Relaxed structures: F-43m BAs(110) on Amm2 BaTiO3(100)

5 cells of BAs(110) on 5 of BaTiO3(100), with [1-12] along [010]; the film is strained by +4.5% and −4.7% in the plane and +0.1% along its normal. The learned potential PET-MAD placed the film on the substrate, for up to three pairs of terminations. DFT then relaxed up to 6 Å on each side of the interface, with the rest of the substrate held and the rest of the film rigid, and the same atoms of each slab alone.

The interface (70 As, 70 B, 25 Ba, 75 O and 25 Ti atoms), relaxed in r2SCAN+rVV10:
265
Lattice="-4.0028 4.0134 0 -12.0613 -8.0268 0 0 0 56" pbc="T T F"
O -14.007 -5.962 6.609
O -9.994 -5.962 6.609
O -9.983 -1.949 6.609
O -5.97 -1.949 6.609
O -5.959 2.065 6.609
Ba -12.046 -4.016 6.656
Ba -8.033 -4.016 6.656
Ba -8.022 -0.002 6.656
Ba -4.009 -0.002 6.656
Ba -3.998 4.011 6.656
Ti -10.077 -6.054 8.501
O -11.99 -5.98 8.515
O -14.016 -3.945 8.515
O -10.003 -3.945 8.515
O -5.99 -3.945 8.515
O -11.98 -1.967 8.515
Ti -10.067 -2.04 8.501
O -7.966 -1.967 8.515
Ti -6.053 -2.04 8.501
O -3.953 -1.967 8.515
O -5.979 0.068 8.515
O -1.966 0.068 8.515
Ti -6.043 1.973 8.501
O -3.943 2.046 8.515
Ti -2.029 1.973 8.501
O -14.008 -5.965 10.543
O -9.995 -5.965 10.543
O -9.984 -1.951 10.543
O -5.971 -1.951 10.543
O -5.96 2.062 10.543
Ba -16.058 -4.01 10.552
Ba -12.045 -4.01 10.552
Ba -8.031 -4.01 10.552
Ba -8.021 0.003 10.552
Ba -4.007 0.003 10.552
Ti -10.091 -6.062 12.513
O -11.975 -5.971 12.513
O -14.009 -3.932 12.513
O -9.995 -3.932 12.513
O -5.982 -3.932 12.513
O -11.964 -1.958 12.513
Ti -10.08 -2.048 12.513
O -7.951 -1.958 12.513
Ti -6.067 -2.048 12.513
O -3.937 -1.958 12.513
O -5.971 0.081 12.513
O -1.958 0.081 12.513
Ti -6.056 1.965 12.513
Ti -2.043 1.965 12.513
O -3.927 2.055 12.513
Ba -12.056 -8.021 14.499
O -14.008 -5.965 14.499
O -9.994 -5.965 14.499
Ba -12.045 -4.008 14.499
Ba -8.032 -4.008 14.499
O -9.984 -1.952 14.499
O -5.97 -1.952 14.499
Ba -8.021 0.005 14.499
Ba -4.008 0.005 14.499
O -5.96 2.062 14.499
Ti -10.091 -6.062 16.485
O -11.975 -5.971 16.485
O -14.009 -3.932 16.485
O -9.995 -3.932 16.485
O -5.982 -3.932 16.485
O -11.964 -1.958 16.485
Ti -10.08 -2.048 16.485
O -7.951 -1.958 16.485
Ti -6.067 -2.048 16.485
O -3.937 -1.958 16.485
O -5.971 0.081 16.485
O -1.958 0.081 16.485
Ti -6.056 1.965 16.485
Ti -2.043 1.965 16.485
O -3.927 2.055 16.485
Ba -12.056 -8.021 18.471
O -14.008 -5.965 18.471
O -9.994 -5.965 18.471
Ba -12.045 -4.008 18.471
Ba -8.032 -4.008 18.471
O -9.984 -1.952 18.471
O -5.97 -1.952 18.471
Ba -8.021 0.005 18.471
Ba -4.008 0.005 18.471
O -5.96 2.062 18.471
Ti -10.143 -6.035 20.421
O -11.991 -5.934 20.439
O -10.01 -3.899 20.43
O -5.969 -3.932 20.433
Ti -6.051 -2.056 20.436
Ti -10.117 -2.023 20.423
O -11.97 -1.929 20.428
O -14.054 -3.886 20.473
O -3.896 -1.993 20.486
O -7.911 -1.942 20.479
O -5.926 0.041 20.458
O -1.954 0.077 20.497
Ti -6.005 1.901 20.455
Ti -2.065 1.947 20.503
O -3.941 2.048 20.452
O -14.008 -5.961 22.422
O -10.027 -5.887 22.423
Ba -8.099 -3.974 22.415
Ba -12.104 -3.884 22.409
O -10.026 -1.921 22.413
Ba -12.062 -7.96 22.453
O -5.923 -2.023 22.484
Ba -8.023 -0.017 22.46
O -5.892 1.92 22.464
Ba -3.839 -0.139 22.551
O -12.047 -5.895 24.245
Ti -10.238 -5.749 24.335
O -10.085 -3.901 24.337
Ti -10.223 -1.912 24.345
O -3.838 2.105 24.302
O -14.017 -3.754 24.419
O -8.024 -2.063 24.398
Ti -6.293 -2.113 24.373
O -11.998 -1.858 24.392
O -5.974 -0.203 24.421
O -9.936 0.027 24.371
Ti -5.659 1.637 24.381
Ti -14.047 -5.536 24.514
O -2.927 -1.323 24.824
O -13.859 -6.062 26.204
As -11.34 -5.004 27.164
As -5.804 -2.482 27.162
As -10.576 -1.725 27.156
As -4.928 0.688 27.201
As -4.124 3.884 27.231
B -13.052 -6.295 27.315
B -11.945 -3.17 27.619
B -7.18 -3.908 27.65
B -6.356 -0.658 27.711
B -5.509 2.52 27.698
B -10.222 -5.04 28.965
B -15.045 -4.247 28.977
As -8.647 -3.672 28.987
As -13.44 -2.892 28.964
B -4.592 -2.585 28.971
B -9.409 -1.806 28.969
As -3.011 -1.233 28.98
As -7.848 -0.431 28.994
B -3.756 0.626 29.003
As -2.154 1.955 29.011
B -13.034 -6.231 30.685
As -11.416 -4.872 30.663
B -7.401 -3.812 30.68
B -12.217 -3.025 30.672
As -5.804 -2.438 30.656
As -10.615 -1.651 30.659
B -6.594 -0.589 30.686
As -0.16 -0.039 30.669
As -4.982 0.77 30.665
B -5.781 2.612 30.683
B -10.225 -5.014 32.357
B -15.039 -4.211 32.357
As -8.609 -3.648 32.357
As -13.423 -2.846 32.357
B -4.6 -2.606 32.357
B -9.414 -1.803 32.357
As -2.984 -1.24 32.357
As -7.798 -0.438 32.357
B -3.789 0.605 32.357
As -2.173 1.97 32.357
B -13.037 -6.218 34.049
As -11.422 -4.853 34.049
B -7.412 -3.81 34.049
B -12.226 -3.007 34.049
As -5.797 -2.445 34.049
As -10.611 -1.642 34.049
B -6.601 -0.599 34.049
As -0.172 -0.036 34.049
As -4.986 0.766 34.049
B -5.79 2.612 34.049
B -10.225 -5.014 35.742
B -15.039 -4.211 35.742
As -8.609 -3.648 35.741
As -13.423 -2.846 35.741
B -4.6 -2.606 35.742
B -9.414 -1.803 35.742
As -2.984 -1.24 35.741
As -7.798 -0.438 35.741
B -3.789 0.605 35.742
As -2.173 1.97 35.741
B -13.037 -6.218 37.434
As -11.422 -4.853 37.433
B -7.412 -3.81 37.434
B -12.226 -3.007 37.434
As -5.797 -2.445 37.433
As -10.611 -1.642 37.433
B -6.601 -0.599 37.434
As -0.172 -0.036 37.433
As -4.986 0.766 37.433
B -5.79 2.612 37.434
B -10.225 -5.014 39.126
B -15.039 -4.211 39.126
As -8.609 -3.648 39.126
As -13.423 -2.846 39.126
B -4.6 -2.606 39.126
B -9.414 -1.803 39.126
As -2.984 -1.24 39.126
As -7.798 -0.438 39.126
B -3.789 0.605 39.126
As -2.173 1.97 39.126
B -13.037 -6.218 40.818
As -11.422 -4.853 40.818
B -7.412 -3.81 40.818
B -12.226 -3.007 40.818
As -5.797 -2.445 40.818
As -10.611 -1.642 40.818
B -6.601 -0.599 40.818
As -0.172 -0.036 40.818
As -4.986 0.766 40.818
B -5.79 2.612 40.818
B -10.225 -5.014 42.511
B -15.039 -4.211 42.511
As -8.609 -3.648 42.51
As -13.423 -2.846 42.51
B -4.6 -2.606 42.511
B -9.414 -1.803 42.511
As -2.984 -1.24 42.51
As -7.798 -0.438 42.51
B -3.789 0.605 42.511
As -2.173 1.97 42.51
B -13.037 -6.218 44.203
As -11.422 -4.853 44.202
B -7.412 -3.81 44.203
B -12.226 -3.007 44.203
As -5.797 -2.445 44.202
As -10.611 -1.642 44.202
B -6.601 -0.599 44.203
As -0.172 -0.036 44.202
As -4.986 0.766 44.202
B -5.79 2.612 44.203
B -10.219 -5.012 45.876
B -15.033 -4.209 45.876
As -8.603 -3.647 45.891
As -13.417 -2.844 45.891
B -4.594 -2.604 45.876
B -9.408 -1.801 45.876
As -2.978 -1.239 45.891
As -7.792 -0.436 45.891
B -3.783 0.607 45.876
As -2.167 1.972 45.891
B -13.03 -6.212 47.59
As -11.446 -4.854 47.581
B -7.404 -3.804 47.59
B -12.218 -3.001 47.59
As -5.821 -2.446 47.581
As -10.635 -1.643 47.581
B -6.593 -0.593 47.59
As -0.196 -0.038 47.581
As -5.01 0.765 47.581
B -5.782 2.618 47.59
B -9.953 -5.126 48.874
B -14.767 -4.324 48.874
B -4.328 -2.718 48.874
B -9.142 -1.916 48.874
B -3.517 0.492 48.874
As -8.557 -3.74 49.411
As -13.371 -2.937 49.411
As -2.932 -1.331 49.411
As -7.746 -0.529 49.411
As -2.12 1.879 49.411

The strained slab of F-43m BAs(110) alone (70 As and 70 B atoms), relaxed in r2SCAN+rVV10:
140
Lattice="-4.0028 4.0134 0 -12.0613 -8.0268 0 0 0 35.84" pbc="T T F"
As -11.367 -4.981 6.777
As -5.742 -2.573 6.777
As -10.556 -1.77 6.777
As -4.931 0.638 6.777
As -4.12 3.848 6.777
B -12.764 -6.371 7.327
B -7.14 -3.963 7.327
B -11.954 -3.16 7.327
B -6.328 -0.752 7.327
B -5.517 2.458 7.327
B -10.224 -5.037 8.613
B -15.038 -4.235 8.613
As -8.64 -3.683 8.621
As -13.454 -2.881 8.621
B -4.599 -2.629 8.613
B -9.413 -1.826 8.613
As -3.014 -1.276 8.622
As -7.828 -0.472 8.621
B -3.787 0.581 8.614
As -2.203 1.935 8.622
B -13.032 -6.244 10.323
As -11.422 -4.878 10.303
B -7.408 -3.836 10.323
B -12.222 -3.033 10.323
As -5.797 -2.47 10.303
As -10.611 -1.667 10.303
B -6.596 -0.625 10.323
As -0.171 -0.062 10.303
As -4.986 0.741 10.303
B -5.785 2.586 10.323
B -10.229 -5.036 11.999
B -15.043 -4.234 11.999
As -8.613 -3.671 11.998
As -13.427 -2.868 11.998
B -4.604 -2.628 11.999
B -9.418 -1.826 11.999
As -2.988 -1.263 11.998
As -7.802 -0.46 11.998
B -3.793 0.582 11.999
As -2.177 1.948 11.998
B -13.041 -6.24 13.691
As -11.426 -4.875 13.691
B -7.416 -3.832 13.691
B -12.23 -3.03 13.691
As -5.801 -2.467 13.691
As -10.614 -1.664 13.691
B -6.605 -0.622 13.691
As -0.176 -0.059 13.691
As -4.989 0.744 13.691
B -5.794 2.589 13.691
B -10.229 -5.036 15.383
B -15.043 -4.234 15.383
As -8.613 -3.671 15.383
As -13.427 -2.868 15.383
B -4.604 -2.628 15.383
B -9.418 -1.826 15.383
As -2.988 -1.263 15.383
As -7.802 -0.46 15.383
B -3.793 0.582 15.383
As -2.177 1.948 15.383
B -13.041 -6.24 17.076
As -11.426 -4.875 17.075
B -7.416 -3.832 17.076
B -12.23 -3.03 17.076
As -5.801 -2.467 17.075
As -10.614 -1.664 17.075
B -6.605 -0.622 17.076
As -0.176 -0.059 17.075
As -4.989 0.744 17.075
B -5.794 2.589 17.076
B -10.229 -5.036 18.768
B -15.043 -4.234 18.768
As -8.613 -3.671 18.767
As -13.427 -2.868 18.767
B -4.604 -2.628 18.768
B -9.418 -1.826 18.768
As -2.988 -1.263 18.767
As -7.802 -0.46 18.767
B -3.793 0.582 18.768
As -2.177 1.948 18.767
B -13.041 -6.24 20.46
As -11.426 -4.875 20.459
B -7.416 -3.832 20.46
B -12.23 -3.03 20.46
As -5.801 -2.467 20.459
As -10.614 -1.664 20.459
B -6.605 -0.622 20.46
As -0.176 -0.059 20.459
As -4.989 0.744 20.459
B -5.794 2.589 20.46
B -10.229 -5.036 22.152
B -15.043 -4.234 22.152
As -8.613 -3.671 22.152
As -13.427 -2.868 22.152
B -4.604 -2.628 22.152
B -9.418 -1.826 22.152
As -2.988 -1.263 22.152
As -7.802 -0.46 22.152
B -3.793 0.582 22.152
As -2.177 1.948 22.152
B -13.041 -6.24 23.844
As -11.426 -4.875 23.844
B -7.416 -3.832 23.844
B -12.23 -3.03 23.844
As -5.801 -2.467 23.844
As -10.614 -1.664 23.844
B -6.605 -0.622 23.844
As -0.176 -0.059 23.844
As -4.989 0.744 23.844
B -5.794 2.589 23.844
B -10.223 -5.034 25.518
B -15.037 -4.232 25.518
As -8.607 -3.669 25.533
As -13.421 -2.866 25.533
B -4.598 -2.626 25.518
B -9.412 -1.824 25.518
As -2.982 -1.261 25.533
As -7.796 -0.458 25.533
B -3.787 0.585 25.518
As -2.171 1.95 25.533
B -13.034 -6.234 27.232
As -11.45 -4.876 27.223
B -7.408 -3.826 27.232
B -12.222 -3.023 27.232
As -5.825 -2.468 27.223
As -10.639 -1.666 27.223
B -6.597 -0.615 27.232
As -0.2 -0.06 27.223
As -5.014 0.742 27.223
B -5.786 2.595 27.232
B -9.957 -5.149 28.515
B -14.771 -4.346 28.515
B -4.332 -2.741 28.515
B -9.146 -1.938 28.515
B -3.521 0.47 28.515
As -8.561 -3.762 29.053
As -13.375 -2.959 29.053
As -2.936 -1.354 29.053
As -7.75 -0.551 29.053
As -2.124 1.857 29.053

The interface (70 As, 70 B, 25 Ba, 75 O and 25 Ti atoms), relaxed in r2SCAN+rVV10:
265
Lattice="-4.0028 4.0134 0 -12.0613 -8.0268 0 0 0 57.6" pbc="T T F"
O -11.905 -5.929 7.198
O -13.963 -3.867 7.199
O -9.95 -3.867 7.199
O -5.936 -3.867 7.199
O -11.894 -1.916 7.198
O -7.88 -1.916 7.198
O -3.867 -1.916 7.198
O -5.926 0.146 7.199
O -1.912 0.146 7.199
O -3.857 2.098 7.198
Ti -10.105 -6.077 7.319
Ti -10.095 -2.063 7.319
Ti -6.081 -2.063 7.319
Ti -6.071 1.95 7.319
Ti -2.057 1.95 7.319
Ba -12.053 -8.021 9.116
Ba -12.043 -4.007 9.116
Ba -8.029 -4.007 9.116
Ba -8.018 0.006 9.116
Ba -4.005 0.006 9.116
O -14 -5.959 9.198
O -9.987 -5.959 9.198
O -9.976 -1.945 9.198
O -5.963 -1.945 9.198
O -5.952 2.068 9.198
Ti -10.11 -6.079 11.2
O -11.954 -5.962 11.184
O -13.998 -3.913 11.185
O -9.984 -3.913 11.185
O -5.971 -3.913 11.185
Ti -10.099 -2.066 11.2
Ti -6.086 -2.066 11.2
O -11.943 -1.949 11.184
O -7.929 -1.949 11.184
O -3.916 -1.949 11.184
O -5.96 0.1 11.185
O -1.947 0.1 11.185
Ti -6.075 1.947 11.2
Ti -2.062 1.947 11.2
O -3.906 2.065 11.184
Ba -12.056 -8.021 13.165
O -14.008 -5.965 13.165
O -9.994 -5.965 13.165
Ba -12.045 -4.008 13.165
Ba -8.032 -4.008 13.165
O -9.984 -1.952 13.165
O -5.97 -1.952 13.165
Ba -8.021 0.005 13.165
Ba -4.008 0.005 13.165
O -5.96 2.062 13.165
Ti -10.091 -6.062 15.151
O -11.975 -5.971 15.151
O -14.009 -3.932 15.151
O -9.995 -3.932 15.151
O -5.982 -3.932 15.151
O -11.964 -1.958 15.151
Ti -10.08 -2.048 15.151
O -7.951 -1.958 15.151
Ti -6.067 -2.048 15.151
O -3.937 -1.958 15.151
O -5.971 0.081 15.151
O -1.958 0.081 15.151
Ti -6.056 1.965 15.151
Ti -2.043 1.965 15.151
O -3.927 2.055 15.151
Ba -12.056 -8.021 17.137
O -14.008 -5.965 17.137
O -9.994 -5.965 17.137
Ba -12.045 -4.008 17.137
Ba -8.032 -4.008 17.137
O -9.984 -1.952 17.137
O -5.97 -1.952 17.137
Ba -8.021 0.005 17.137
Ba -4.008 0.005 17.137
O -5.96 2.062 17.137
Ti -10.091 -6.062 19.123
O -11.975 -5.971 19.123
O -14.009 -3.932 19.123
O -9.995 -3.932 19.123
O -5.982 -3.932 19.123
O -11.964 -1.958 19.123
Ti -10.08 -2.048 19.123
O -7.951 -1.958 19.123
Ti -6.067 -2.048 19.123
O -3.937 -1.958 19.123
O -5.971 0.081 19.123
O -1.958 0.081 19.123
Ti -6.056 1.965 19.123
Ti -2.043 1.965 19.123
O -3.927 2.055 19.123
Ba -12.06 -8.018 21.092
O -14.014 -5.967 21.07
O -9.993 -5.968 21.066
Ba -12.043 -4.008 21.085
Ba -8.021 -4.006 21.089
O -9.977 -1.952 21.072
O -5.969 -1.95 21.08
Ba -8.012 0.011 21.097
Ba -4.008 0.012 21.098
O -5.966 2.062 21.079
Ti -10.074 -6.05 23.131
O -11.99 -5.978 23.101
O -14.017 -3.952 23.091
O -9.994 -3.957 23.092
O -5.981 -3.947 23.114
O -11.97 -1.971 23.096
Ti -10.05 -2.044 23.136
O -7.96 -1.967 23.108
O -3.958 -1.958 23.121
O -5.978 0.077 23.131
O -1.97 0.073 23.114
Ti -2.039 1.991 23.146
O -3.952 2.058 23.117
Ti -6.04 -2.032 23.155
Ti -6.045 1.994 23.162
Ba -12.059 -7.987 25.015
O -9.994 -5.987 24.992
O -14.013 -5.947 25.005
Ba -12.031 -4.003 24.978
Ba -8.016 -4.036 24.988
O -9.978 -1.983 25.004
O -5.971 -1.951 25.03
Ba -8.032 -0.018 25.019
Ba -4.02 0.021 25.034
O -5.964 2.098 25.031
As -12.539 -5.242 28.215
As -9.333 -4.411 28.224
As -6.12 -3.6 28.19
As -6.904 1.206 28.188
As -3.695 1.995 28.186
B -14.365 -4.645 28.725
B -11.158 -3.837 28.749
B -7.939 -3.019 28.747
B -4.726 -2.216 28.724
B -5.516 2.592 28.72
B -12.488 -6.38 30.037
B -9.28 -5.573 30.03
As -14.636 -3.15 30.032
As -11.427 -2.332 30.034
As -8.218 -1.519 30.034
B -10.076 -0.741 30.02
As -5.006 -0.723 30.03
B -6.863 0.065 30.029
As -1.791 0.069 30.032
B -3.646 0.858 30.029
As -12.645 -5.17 31.716
B -14.488 -4.366 31.737
As -9.435 -4.366 31.714
B -11.276 -3.559 31.736
As -6.225 -3.558 31.712
B -8.067 -2.753 31.734
B -4.854 -1.951 31.734
As -7.013 1.259 31.716
As -3.798 2.058 31.715
B -5.642 2.862 31.737
B -12.494 -6.358 33.411
B -9.281 -5.555 33.411
As -14.654 -3.154 33.411
As -11.441 -2.351 33.411
As -8.228 -1.549 33.411
B -10.071 -0.739 33.411
As -5.015 -0.746 33.411
B -6.859 0.064 33.411
As -1.802 0.057 33.411
B -3.646 0.866 33.411
As -12.652 -5.161 35.103
B -14.496 -4.351 35.103
As -9.44 -4.358 35.103
As -6.227 -3.555 35.103
B -11.283 -3.549 35.103
B -8.07 -2.746 35.103
B -4.857 -1.943 35.103
As -7.017 1.261 35.103
As -3.804 2.063 35.103
B -5.647 2.873 35.103
B -12.494 -6.358 36.796
B -9.281 -5.555 36.796
As -14.654 -3.154 36.795
As -11.441 -2.351 36.795
As -8.228 -1.549 36.795
B -10.071 -0.739 36.796
As -5.015 -0.746 36.795
B -6.859 0.064 36.796
As -1.802 0.057 36.795
B -3.646 0.866 36.796
As -12.652 -5.161 38.487
B -14.496 -4.351 38.488
As -9.44 -4.358 38.487
As -6.227 -3.555 38.487
B -11.283 -3.549 38.488
B -8.07 -2.746 38.488
B -4.857 -1.943 38.488
As -7.017 1.261 38.487
As -3.804 2.063 38.487
B -5.647 2.873 38.488
B -12.494 -6.358 40.18
B -9.281 -5.555 40.18
As -14.654 -3.154 40.179
As -11.441 -2.351 40.179
As -8.228 -1.549 40.179
B -10.071 -0.739 40.18
As -5.015 -0.746 40.179
B -6.859 0.064 40.18
As -1.802 0.057 40.179
B -3.646 0.866 40.18
As -12.652 -5.161 41.872
B -14.496 -4.351 41.872
As -9.44 -4.358 41.872
As -6.227 -3.555 41.872
B -11.283 -3.549 41.872
B -8.07 -2.746 41.872
B -4.857 -1.943 41.872
As -7.017 1.261 41.872
As -3.804 2.063 41.872
B -5.647 2.873 41.872
B -12.494 -6.358 43.565
B -9.281 -5.555 43.565
As -14.654 -3.154 43.564
As -11.441 -2.351 43.564
As -8.228 -1.549 43.564
B -10.071 -0.739 43.565
As -5.015 -0.746 43.564
B -6.859 0.064 43.565
As -1.802 0.057 43.564
B -3.646 0.866 43.565
As -12.652 -5.161 45.256
B -14.496 -4.351 45.257
As -9.44 -4.358 45.256
As -6.227 -3.555 45.256
B -11.283 -3.549 45.257
B -8.07 -2.746 45.257
B -4.857 -1.943 45.257
As -7.017 1.261 45.256
As -3.804 2.063 45.256
B -5.647 2.873 45.257
B -12.496 -6.364 46.931
B -9.284 -5.561 46.931
As -14.656 -3.16 46.946
As -11.443 -2.357 46.946
As -8.23 -1.555 46.946
As -5.017 -0.752 46.946
B -10.073 -0.745 46.931
B -6.861 0.057 46.931
As -1.804 0.051 46.946
B -3.648 0.86 46.931
As -12.651 -5.136 48.635
B -14.502 -4.359 48.644
As -9.438 -4.333 48.635
B -11.289 -3.557 48.644
As -6.225 -3.531 48.635
B -8.076 -2.754 48.644
B -4.864 -1.951 48.644
As -7.015 1.285 48.635
As -3.803 2.088 48.635
B -5.654 2.865 48.644
B -12.383 -6.63 49.928
B -9.17 -5.827 49.928
B -9.96 -1.011 49.928
B -6.747 -0.208 49.928
B -3.534 0.594 49.928
As -14.563 -3.207 50.465
As -11.35 -2.404 50.465
As -8.137 -1.601 50.465
As -4.925 -0.799 50.465
As -1.712 0.004 50.465
